Relaxed point defects in LiIrZn2 (Fm-3m)

Each is one defect in a periodic cell, named by the atoms that it adds and removes. Nearby atoms may have rearranged, and its site needn't be the most stable one. Unless it was free, the lattice is the bulk crystal's, which may come from another functional.

One Li vacancy (Ir16Li15Zn32), relaxed in r2SCAN:
63
Lattice="-5.977 5.977 -5.977 5.977 5.977 -5.977 5.977 -5.977 -5.977" pbc="T T T"
Zn 4.469 4.469 -13.439
Li 2.963 2.963 -11.954
Ir 5.977 2.989 -11.954
Ir 2.989 5.977 -11.954
Zn 1.427 1.427 -10.527
Zn 4.469 4.469 -10.47
Zn 4.492 1.508 -10.446
Zn 7.462 1.508 -10.446
Zn 1.508 4.492 -10.446
Zn 1.508 7.462 -10.446
Li 2.963 0 -8.991
Ir 5.977 0 -8.966
Li 8.991 0 -8.991
Li 0 2.963 -8.991
Ir 2.989 2.989 -8.966
Ir 0 5.977 -8.966
Li 0 8.991 -8.991
Ir 0 0 -8.909
Li 5.977 3.014 -8.94
Li 3.014 5.977 -8.94
Zn 1.508 -1.508 -7.462
Zn 4.469 -1.485 -7.485
Zn 7.485 -1.485 -7.485
Zn -1.508 1.508 -7.462
Zn 1.508 1.508 -7.462
Zn 4.469 1.485 -7.485
Zn 7.485 1.485 -7.485
Zn -1.485 4.469 -7.485
Zn 1.485 4.469 -7.485
Zn -1.485 7.485 -7.485
Zn 1.485 7.485 -7.485
Zn 4.55 4.55 -7.404
Li 3.014 -3.014 -5.977
Ir 5.977 -2.932 -5.977
Li 0 0 -5.977
Ir 2.989 0 -5.977
Li 5.977 0 -5.977
Ir 5.977 2.932 -5.977
Li -3.014 3.014 -5.977
Ir 0 2.989 -5.977
Li 3.014 3.014 -5.977
Ir -2.932 5.977 -5.977
Li 0 5.977 -5.977
Ir 2.932 5.977 -5.977
Zn 4.55 -4.55 -4.55
Zn -4.55 4.55 -4.55
Zn 4.55 4.55 -4.55
Zn 1.508 -1.508 -4.492
Zn 4.469 -1.485 -4.469
Zn -1.508 1.508 -4.492
Zn 1.508 1.508 -4.492
Zn 4.469 1.485 -4.469
Zn -1.485 4.469 -4.469
Zn 1.485 4.469 -4.469
Ir 2.989 -2.989 -2.989
Ir 0 0 -3.045
Li 2.963 0 -2.963
Ir -2.989 2.989 -2.989
Li 0 2.963 -2.963
Ir 2.989 2.989 -2.989
Zn 1.427 -1.427 -1.427
Zn -1.427 1.427 -1.427
Zn 1.427 1.427 -1.427
